Relaxed structures: P42/mnm RuO2(100) on Fm-3m CaO(100)

5 cells of RuO2(100) on 6 of CaO(100), with [012] along [01-3]; the film is strained by +1.8% and −2.5% in the plane and +0.3% along its normal. The learned potential PET-MAD placed the film on the substrate, for up to three pairs of terminations. DFT then relaxed up to 6 Å on each side of the interface, with the rest of the substrate held and the rest of the film rigid, and the same atoms of each slab alone.

The interface (48 Ca, 108 O and 30 Ru atoms), relaxed in r2SCAN+rVV10:
186
Lattice="3.3892 6.7783 0 -6.7783 6.7783 0 0 0 46.08" pbc="T T F"
Ca -1.694 5.081 6.832
Ca 1.696 5.081 6.832
Ca -5.083 8.47 6.832
Ca -1.694 8.47 6.832
Ca 1.696 8.47 6.832
Ca -1.694 11.859 6.832
O -0.001 3.386 6.863
O -3.39 6.775 6.863
O -0.001 6.775 6.863
O 3.389 6.775 6.863
O -3.39 10.165 6.863
O -0.001 10.165 6.863
Ca -3.388 3.388 9.198
Ca 0.001 3.388 9.198
O -1.695 5.084 9.208
O 1.694 5.084 9.208
Ca -6.778 6.777 9.198
Ca -3.389 6.777 9.198
Ca 0.001 6.777 9.198
O -5.085 8.473 9.208
O -1.695 8.473 9.208
O 1.694 8.473 9.208
Ca -3.389 10.166 9.198
O -1.695 11.862 9.208
O 0 0 11.59
Ca -1.695 1.695 11.59
O -3.389 3.389 11.59
O 0 3.389 11.59
Ca -5.084 5.084 11.59
Ca -1.695 5.084 11.59
Ca 1.695 5.084 11.59
O -3.389 6.778 11.59
O 0 6.778 11.59
Ca -5.084 8.473 11.59
Ca -1.695 8.473 11.59
O -3.389 10.168 11.59
Ca 0 0 13.986
O -1.695 1.695 13.986
Ca -3.389 3.389 13.986
Ca 0 3.389 13.986
O -5.084 5.084 13.986
O -1.695 5.084 13.986
O 1.695 5.084 13.986
Ca -3.389 6.778 13.986
Ca 0 6.778 13.986
O -5.084 8.473 13.986
O -1.695 8.473 13.986
Ca -3.389 10.168 13.986
O 0 0 16.383
Ca -1.695 1.695 16.383
O -3.389 3.389 16.383
O 0 3.389 16.383
Ca -5.084 5.084 16.383
Ca -1.695 5.084 16.383
Ca 1.695 5.084 16.383
O -3.389 6.778 16.383
O 0 6.778 16.383
Ca -5.084 8.473 16.383
Ca -1.695 8.473 16.383
O -3.389 10.168 16.383
Ca 0 0 18.779
O -1.695 1.695 18.779
Ca -3.389 3.389 18.779
Ca 0 3.389 18.779
O -5.084 5.084 18.779
O -1.695 5.084 18.779
O 1.695 5.084 18.779
Ca -3.389 6.778 18.779
Ca 0 6.778 18.779
O -5.084 8.473 18.779
O -1.695 8.473 18.779
Ca -3.389 10.168 18.779
Ca -1.688 5.068 21.139
Ca -5.088 8.461 21.14
Ca -1.697 1.698 21.178
O 0.018 3.378 21.165
Ca 1.708 5.082 21.168
O -3.39 6.767 21.166
O 0.015 6.773 21.16
O 3.379 6.775 21.189
Ca -1.676 8.471 21.17
O -3.372 10.163 21.166
O -0.015 10.174 21.184
Ca -1.703 11.864 21.184
O -1.672 5.061 23.388
O -5.044 8.405 23.407
O -1.709 1.757 23.5
Ca 0.037 3.4 23.539
O 1.723 5.04 23.504
Ca -3.373 6.744 23.505
Ca -0.013 6.737 23.546
O -1.673 8.428 23.496
Ca -3.355 10.138 23.546
Ca -3.368 3.422 23.629
O -5.112 5.131 23.566
Ca 3.339 6.78 23.644
O -5.57 9.171 25.692
O -3.23 4.747 25.832
O -0.525 6.128 25.85
O -2.687 10.214 25.837
O 2.228 7.334 25.92
Ru -2.157 5.971 26.848
Ru -1.531 11.425 26.751
Ru -0.18 1.908 26.877
Ru 0.558 7.308 26.884
Ru -4.311 10.102 26.852
O -4.009 6.21 27.592
O -1.278 7.568 27.635
O -1.957 2.138 27.666
O 0.719 3.488 27.748
O -3.316 11.603 27.666
O -3.651 8.881 28.123
O -0.948 10.273 28.141
O -1.622 4.818 28.207
O 1.104 6.147 28.223
O -6.352 7.498 28.182
Ru -4.593 7.405 29.043
Ru -1.894 8.78 29.026
Ru -2.59 3.355 29.064
Ru 0.129 4.691 29.115
Ru 2.863 6.023 29.076
O -5.535 5.913 29.935
O -2.83 7.278 29.913
O -0.145 8.638 29.937
O -0.839 3.211 29.97
O 1.9 4.559 29.969
O -3.195 4.573 30.427
O -0.476 5.931 30.439
O 2.249 7.273 30.421
O -5.214 8.626 30.411
O -2.509 9.992 30.405
Ru -0.188 1.96 31.312
Ru -2.227 6.043 31.313
Ru 0.485 7.399 31.31
Ru -4.253 10.092 31.316
Ru -1.548 11.454 31.314
O -1.947 2.086 32.194
O 0.764 3.442 32.194
O -3.981 6.153 32.194
O -1.27 7.509 32.194
O -3.303 11.575 32.194
O -1.605 4.798 32.653
O 1.106 6.154 32.653
O -6.35 7.509 32.653
O -3.639 8.865 32.653
O -0.927 10.221 32.653
Ru -2.57 3.325 33.546
Ru 0.142 4.681 33.546
Ru 2.853 6.037 33.546
Ru -4.603 7.393 33.546
Ru -1.892 8.748 33.546
O -0.818 3.214 34.432
O 1.893 4.569 34.432
O -5.563 5.925 34.432
O -2.852 7.281 34.432
O -0.14 8.637 34.432
O -3.189 4.571 34.905
O -0.477 5.927 34.905
O 2.234 7.282 34.905
O -5.222 8.638 34.905
O -2.511 9.994 34.905
Ru -0.197 1.976 35.793
Ru -2.231 6.043 35.793
Ru 0.481 7.399 35.793
Ru -4.264 10.11 35.793
Ru -1.553 11.466 35.793
O -1.946 2.085 36.695
O 0.765 3.441 36.695
O -3.98 6.152 36.695
O -1.268 7.508 36.695
O -3.302 11.575 36.695
O -1.625 4.828 37.187
O 1.086 6.184 37.187
O -6.37 7.54 37.187
O -3.659 8.895 37.187
O -0.947 10.251 37.187
Ru -2.534 3.257 38.037
Ru 0.177 4.613 38.037
Ru 2.888 5.968 38.037
Ru -4.568 7.324 38.037
Ru -1.856 8.68 38.037
O -0.934 3.447 39.015
O 1.777 4.803 39.015
O -5.679 6.158 39.015
O -2.967 7.514 39.015
O -0.256 8.87 39.015

The strained slab of P42/mnm RuO2(100) alone (60 O and 30 Ru atoms), relaxed in r2SCAN+rVV10:
90
Lattice="3.3892 6.7783 0 -6.7783 6.7783 0 0 0 26.88" pbc="T T F"
O -3.211 4.67 6.853
O -0.499 6.026 6.853
O 2.212 7.381 6.853
O -5.244 8.737 6.853
O -2.533 10.093 6.853
Ru -0.064 1.762 7.844
Ru -2.097 5.829 7.844
Ru 0.614 7.185 7.844
Ru -4.131 9.896 7.844
Ru -1.419 11.252 7.844
O -1.868 1.983 8.681
O 0.843 3.339 8.681
O -3.901 6.05 8.681
O -1.19 7.406 8.681
O -3.224 11.473 8.681
O -1.513 4.658 9.187
O 1.199 6.014 9.187
O -6.258 7.37 9.187
O -3.546 8.725 9.187
O -0.835 10.081 9.187
Ru -2.47 3.185 10.08
Ru 0.241 4.541 10.08
Ru -4.503 7.252 10.079
Ru -1.792 8.608 10.08
Ru -3.825 12.675 10.08
O -0.712 3.061 10.963
O 1.999 4.417 10.963
O -5.457 5.772 10.963
O -2.746 7.128 10.963
O -0.035 8.484 10.963
O -3.081 4.415 11.434
O -0.369 5.77 11.435
O 2.342 7.126 11.434
O -5.114 8.482 11.434
O -2.403 9.837 11.435
Ru -0.088 1.815 12.328
Ru -2.121 5.882 12.327
Ru 0.59 7.238 12.327
Ru -4.155 9.949 12.327
Ru -1.443 11.305 12.327
O -1.845 1.934 13.208
O 0.867 3.29 13.208
O -3.878 6.001 13.208
O -1.167 7.357 13.208
O -3.2 11.424 13.208
O -1.502 4.646 13.668
O 1.209 6.002 13.668
O -6.247 7.358 13.668
O -3.536 8.713 13.668
O -0.825 10.069 13.668
Ru -2.467 3.174 14.56
Ru 0.244 4.53 14.56
Ru -4.501 7.241 14.56
Ru -1.789 8.597 14.56
Ru -3.823 12.664 14.56
O -0.716 3.062 15.446
O 1.996 4.418 15.446
O -5.46 5.774 15.446
O -2.749 7.13 15.446
O -0.038 8.485 15.446
O -3.086 4.42 15.919
O -0.375 5.775 15.919
O 2.337 7.131 15.919
O -5.12 8.487 15.919
O -2.408 9.842 15.919
Ru -0.094 1.824 16.807
Ru -2.128 5.891 16.807
Ru 0.583 7.247 16.807
Ru -4.162 9.959 16.807
Ru -1.45 11.314 16.807
O -1.844 1.933 17.71
O 0.868 3.289 17.71
O -3.877 6 17.71
O -1.166 7.356 17.71
O -3.199 11.423 17.71
O -1.523 4.677 18.201
O 1.189 6.033 18.201
O -6.267 7.388 18.201
O -3.556 8.744 18.201
O -0.845 10.1 18.201
Ru -2.432 3.106 19.051
Ru 0.28 4.461 19.051
Ru -4.465 7.173 19.051
Ru -1.754 8.528 19.051
Ru -3.787 12.595 19.051
O -0.831 3.296 20.029
O 1.88 4.651 20.029
O -5.576 6.007 20.029
O -2.865 7.363 20.029
O -0.153 8.718 20.029
